Relaxed structures: amorphous Ni45B35Co20

A learned potential made each cell by melting and quenching, and DFT then relaxed it at 0 K.

A cell of the glass, with its volume free (B34Co20Ni44), relaxed in r2SCAN:
98
Lattice="9.5266 0 0 0 9.5266 0 0 0 9.5266" pbc="T T T"
B 7.978 4.22 0.002
Co 0.276 4.921 0.016
Ni 2.506 8.2 0.205
Ni 4.241 3.054 0.431
Co 4.273 6.439 0.412
Ni 0.063 7.352 0.534
Ni 0.811 1.039 0.703
Ni 7.248 7.889 0.673
Co 6.535 3.434 1.01
Co 7.628 1.003 1.146
B 2.845 1.726 1.143
Ni 5.02 8.491 1.197
B 9.023 9.081 1.317
Co 1.785 3.363 1.457
B 5.861 5.595 1.539
Ni 1.945 6.004 1.458
Co 8.855 3.034 1.705
Ni 8.046 5.493 1.665
Ni 5.377 1.333 1.916
B 3.178 7.524 2.034
Ni 3.971 4.686 2.143
Ni 3.189 0.075 2.203
B 0.173 6.519 2.354
B 1.769 1.417 2.517
B 5.145 3.151 2.567
B 6.387 8.335 2.622
Ni 1.301 8.15 2.719
B 7.075 2.535 2.813
Co 8.373 7.921 2.843
Ni 9.451 0.687 2.94
B 6.841 6.622 2.94
Ni 4.876 6.805 2.925
Ni 0.486 4.816 3.12
B 2.373 4.249 3.214
Co 6.328 4.6 3.179
Co 3.39 2.496 3.324
Ni 7.133 0.42 3.513
B 8.24 3.924 3.608
Ni 0.955 2.62 3.832
Co 2.498 6.189 3.787
B 3.149 8.131 3.807
Ni 4.916 9.144 3.819
Co 8.135 5.886 4.208
B 0.383 6.944 4.17
Ni 5.707 2.311 4.318
Ni 2.133 0.379 4.364
Ni 8.205 2.203 4.661
Ni 4.444 4.571 4.723
B 6.06 5.94 4.725
B 0.374 1.167 5.021
Ni 6.869 7.888 5.045
Ni 9.161 8.841 4.978
Ni 2.083 4.182 5.19
Ni 4.331 7.026 5.23
B 6.195 0.317 5.272
B 3.526 2.849 5.431
Ni 9.288 4.238 5.476
B 3.551 8.814 5.48
Ni 4.27 1.061 5.641
Ni 6.827 4.133 5.628
Co 1.894 7.637 5.61
B 2.989 5.78 5.929
B 7.339 6.087 6.063
Co 9.227 6.726 6.118
Ni 1.91 1.946 6.249
B 5.173 3.121 6.179
B 1.141 9.516 6.245
Ni 6.644 1.673 6.65
B 8.248 2.977 6.699
B 7.382 9.285 6.654
Co 8.982 1.061 6.772
Ni 5.255 8.592 6.835
Ni 5.553 5.924 6.983
Co 3.662 4.182 7.082
Ni 1.403 5.499 7.177
Co 2.939 9.417 7.368
Ni 0.515 3.312 7.583
Ni 8.173 4.953 7.591
Ni 4.46 1.955 7.715
Ni 3.324 6.886 7.68
Ni 7.505 7.49 7.664
Ni 0.904 8.107 7.792
B 1.068 0.682 7.975
Ni 6.085 3.65 8.023
B 9.366 6.461 8.212
Co 6.304 0.108 8.709
Ni 2.258 2.165 8.706
Co 8.033 2.316 8.749
B 4.701 4.876 8.749
B 5.757 7.495 8.726
B 4.255 8.424 8.695
Co 8.705 9.396 8.816
B 1.623 6.497 8.955
Ni 2.716 4.723 9.128
Co 6.503 5.688 9.243
B 5.839 1.944 9.335
Ni 4.018 0.685 9.517
B 0.45 2.905 9.483

A cell of the glass, with its volume free (B36Co20Ni46), relaxed in r2SCAN:
102
Lattice="9.6729 0 0 0 9.6729 0 0 0 9.6729" pbc="T T T"
B 3.833 2.87 0.306
Ni 3.126 4.725 0.622
B 9.561 6.654 0.621
Ni 8.909 8.551 0.735
Ni 6.039 8.722 0.735
Co 4.106 1.085 1.044
B 1.213 4.112 1.034
Co 5.146 6.137 0.987
Ni 3.576 8.254 0.954
Ni 8.984 4.787 1.145
B 1.704 1.047 1.242
Ni 7.806 1.414 1.173
B 6.751 4.777 1.313
Ni 7.449 6.762 1.341
B 5.965 0.931 1.511
B 2.901 6.499 1.607
Ni 0.226 2.583 1.803
B 9.447 0.495 1.926
Ni 5.074 3.526 1.87
Ni 2.695 2.771 2.143
Ni 1.321 8.705 2.063
B 3.013 0.234 2.399
B 3.985 5.115 2.409
B 5.907 7.555 2.43
Ni 7.445 3.422 2.545
Ni 9.577 6.707 2.586
Ni 7.586 9.078 2.738
Ni 1.924 5.005 2.825
B 8.023 5.32 2.811
Ni 4.915 9.284 2.873
Co 6.072 5.525 3.195
Co 4.078 6.953 3.218
B 1.907 7.059 3.157
Ni 1.432 1.071 3.342
Ni 6.329 1.484 3.319
B 9.525 9.34 3.518
B 1.333 3.044 3.602
Co 8.721 1.606 3.706
B 5.701 3.276 3.815
Co 9.391 4.175 3.843
Co 3.874 1.575 4.006
Ni 2.746 8.788 4.12
Ni 4.123 4.409 4.262
B 0.672 5.857 4.312
Ni 6.23 7.904 4.454
B 8.314 8.356 4.453
Ni 8.207 6.335 4.591
Co 0.567 7.856 4.624
B 5.5 0.302 4.794
Ni 7.178 4.109 4.905
Ni 2.438 6.367 4.998
B 2.093 1.92 5.122
B 0.273 2.461 5.115
Ni 7.436 0.298 5.329
Ni 1.703 4.092 5.336
B 6.313 5.956 5.27
B 4.459 8.69 5.365
Ni 0.579 0.465 5.462
Ni 5.943 2.186 5.557
B 8.046 2.243 5.608
Ni 4.58 6.675 5.878
B 2.997 7.998 6.021
Ni 3.671 2.787 6.074
B 3.455 4.928 6.132
Ni 2.857 0.359 6.341
Co 9.156 3.762 6.382
Co 0.266 6.04 6.393
Ni 8.71 8.306 6.449
Co 5.355 4.48 6.624
Ni 7.539 5.583 6.831
Ni 5.269 0.252 6.905
Co 6.483 7.672 6.928
Co 1.293 8.189 7.002
Co 1.456 2.315 7.077
Ni 8.832 1.258 7.21
B 5.305 2.524 7.406
Ni 2.509 6.216 7.437
Ni 7.202 3.036 7.546
B 1.049 4.321 7.515
B 1.041 0.425 7.565
Ni 3.06 4.043 7.959
Co 3.727 8.171 7.955
B 9.021 4.971 8.08
Co 3.762 1.748 8.285
Co 4.933 6.149 8.311
B 9.598 8.902 8.361
Co 8.787 6.989 8.483
B 5.633 8.515 8.462
Co 7.583 9.269 8.47
B 7.94 1.723 8.897
Ni 9.258 3.236 8.955
Ni 5.299 3.776 9.048
B 6.783 7.238 9.005
Ni 6.009 1.373 9.137
Ni 7.179 5.207 9.116
B 4.414 9.633 9.108
Ni 2.3 0.136 9.154
Co 1.048 5.323 9.179
B 3.136 6.579 9.4
Ni 1.396 7.65 9.41
Ni 0.093 0.886 9.503
Ni 1.852 2.61 9.537

A cell of the glass, with its volume free (B34Co20Ni44), relaxed in r2SCAN:
98
Lattice="9.5468 0 0 0 9.5468 0 0 0 9.5468" pbc="T T T"
Ni 1.483 3.671 0.322
B 9.001 8.041 0.319
Ni 8.24 0.474 0.627
B 1.086 1.051 0.604
B 7.995 2.593 0.602
Co 2.538 6.3 0.584
B 4.622 5.937 0.732
Ni 2.288 8.739 0.727
Co 5.91 4.159 0.889
Ni 7.456 6.095 0.951
B 3.886 0.17 1.199
Co 5.896 0.01 1.34
Ni 4.554 2.143 1.388
B 5.984 7.476 1.38
B 1.311 5.171 1.591
Ni 8.921 4.345 1.65
Ni 9.517 2.086 1.779
Ni 0.339 6.946 1.841
Co 3.679 4.642 2.095
Ni 3.99 7.576 2.134
Ni 7.799 8.186 2.079
Ni 0.476 9.292 2.14
Ni 2.354 1.367 2.187
Co 6.939 2.366 2.281
B 7.118 4.482 2.431
Ni 5.708 5.876 2.629
B 1.96 8.02 2.635
B 5.288 3.573 2.709
Ni 1.54 3.655 2.864
B 3.483 2.863 2.979
B 0.345 5.323 3.142
Ni 4.306 0.275 3.199
Ni 2.172 6.166 3.228
B 0.704 1.386 3.497
Co 8.362 0.583 3.637
Ni 8.024 5.977 3.616
B 4.06 6.054 3.67
Ni 6.035 8.037 3.688
Co 8.965 3.066 3.925
B 8.035 8.052 4.033
Co 1.987 9.377 4.149
B 7.018 1.908 4.191
Co 4.952 2.303 4.233
Ni 6.728 3.964 4.338
Co 0.421 7.446 4.279
Ni 3.425 4.324 4.525
Co 3.787 7.855 4.474
Ni 2.203 2.202 4.633
Ni 0.711 4.955 5.036
Ni 6.354 0.366 5.25
B 0.43 0.993 5.221
Ni 5.346 5.892 5.214
B 5.111 3.798 5.48
B 7.328 5.503 5.543
B 8.502 6.898 5.531
Ni 3.948 0.539 5.692
B 8.359 3.943 5.678
B 5.311 8.265 5.673
Ni 8.519 8.927 5.727
Ni 2.518 6.346 5.785
Co 8.119 1.9 5.864
B 3.686 2.679 5.918
B 2.22 3.873 6.089
B 3.155 8.302 6.273
Co 1.26 8.767 6.283
B 0.649 6.71 6.351
Ni 0.389 3.212 6.647
Ni 6.859 7.203 6.728
Ni 6.586 3.619 6.77
Ni 2.05 1.554 6.945
B 0.08 0.966 6.961
B 6.505 1.502 6.991
Co 4.145 4.549 6.978
Co 8.736 5.424 6.977
Ni 4.438 7.104 7.102
Ni 5.618 9.323 7.533
Co 4.604 2.116 7.618
Co 1.825 4.969 7.722
Ni 7.921 0.394 7.823
B 2.758 3.166 7.833
Ni 9.055 7.683 7.804
Co 2.014 7.327 8.041
Ni 3.251 9.316 7.958
B 0.165 4.111 8.402
B 5.622 3.711 8.481
B 7.755 6.276 8.515
Co 5.799 5.723 8.601
B 3.664 5.991 8.553
Ni 0.733 9.475 8.625
Ni 9.421 2.17 8.784
Ni 7.769 4.146 8.882
Ni 6.434 1.917 9.132
B 4.711 0.651 9.187
Co 7.008 8.083 9.169
Ni 2.778 1.648 9.304
Ni 3.802 4.088 9.278
Ni 0.154 5.883 9.299
Ni 4.562 7.89 9.413

A cell of the glass, with its volume free (B36Co20Ni46), relaxed in r2SCAN:
102
Lattice="9.6667 0 0 0 9.6667 0 0 0 9.6667" pbc="T T T"
Ni 9.17 1.96 0.007
B 7.215 5.733 0.029
B 0.877 0.589 0.059
Co 6.623 3.79 0.314
Ni 2.867 4.117 0.545
Co 2.701 0.189 0.606
Co 4.506 2.234 0.551
B 6.829 9.073 0.797
Ni 5.314 5.907 0.945
Ni 1.306 5.857 1.125
B 7.995 0.723 1.248
Ni 3.268 7.531 1.255
Ni 1.77 2.263 1.514
B 0.2 3.414 1.55
Ni 7.381 7.116 1.515
B 4.37 0.421 1.612
Ni 8.596 4.956 1.62
Ni 0.232 0.428 1.936
B 3.129 5.647 1.94
B 5.84 2.825 1.959
Ni 9.649 7.623 1.963
B 1.695 8.598 2.038
Ni 8.034 2.563 2.065
Ni 5.416 8.339 2.055
Ni 6.149 0.973 2.239
B 6.896 4.169 2.295
Ni 4.505 4.261 2.466
Ni 3.917 1.907 2.802
Ni 7.803 9.081 2.77
Ni 1.806 4.384 2.959
B 0.123 5.816 2.986
Co 3.348 9.193 3.053
Ni 6.444 5.695 3.35
Ni 4.245 6.624 3.327
Ni 1.9 6.842 3.258
Ni 0.296 2.458 3.433
B 2.213 2.504 3.559
B 6.6 7.648 3.57
Ni 6.06 3.129 4.02
Ni 8.497 7.106 4.008
Co 1.108 8.898 4.043
Ni 8.335 4.339 4.088
B 5.064 8.386 4.14
Ni 7.906 1.392 4.236
B 4.796 5.007 4.362
B 8.881 9.249 4.376
Ni 3.677 3.339 4.629
Ni 5.007 0.719 4.695
Ni 2.585 1.043 4.87
Ni 0.612 5.562 4.9
B 9.096 2.804 5.228
B 6.57 4.905 5.156
Ni 3.003 5.683 5.299
B 1.543 7.279 5.253
Ni 3.336 8.241 5.277
Co 7.086 8.894 5.315
Ni 1.427 3.295 5.441
Co 5.531 6.772 5.434
Ni 0.193 0.957 5.524
B 6.662 1.312 5.685
B 5.284 2.416 5.94
B 5.14 8.739 5.937
Ni 9.5 8.128 6.047
B 1.68 9.181 6.028
B 9.127 4.382 6.097
Ni 7.759 6.108 6.146
Ni 7.299 3.246 6.209
Co 4.989 4.436 6.243
B 1.692 1.522 6.72
Ni 3.494 2.37 6.782
B 6.515 7.791 6.905
B 3.893 5.971 7.003
Co 5.552 0.562 7.167
Ni 7.989 0.953 7.188
Ni 0.248 5.82 7.243
Co 9.619 2.78 7.318
Co 2.052 7.42 7.271
Ni 2.407 4.495 7.479
B 7.997 8.595 7.464
Co 3.114 9.659 7.508
Co 4.624 7.733 7.569
Co 0.632 0.065 7.795
Co 5.582 2.963 8.007
B 9.578 7.762 7.997
Ni 8.009 4.63 8.137
Ni 5.729 5.577 8.196
B 7.703 2.699 8.324
B 4.218 1.424 8.443
B 3.624 3.211 8.579
Ni 1.971 2.03 8.688
B 1.407 5.857 8.803
Co 6.744 7.669 8.912
Ni 3.39 6.107 8.98
B 3.22 8.256 8.973
Ni 0.479 4.142 9.323
Co 6.798 1.262 9.388
Co 9.018 6.507 9.384
B 4.745 4.279 9.465
Co 8.648 9.041 9.467
Co 4.941 9.439 9.48
B 4.82 7.474 9.563
Ni 1.259 8.055 9.568
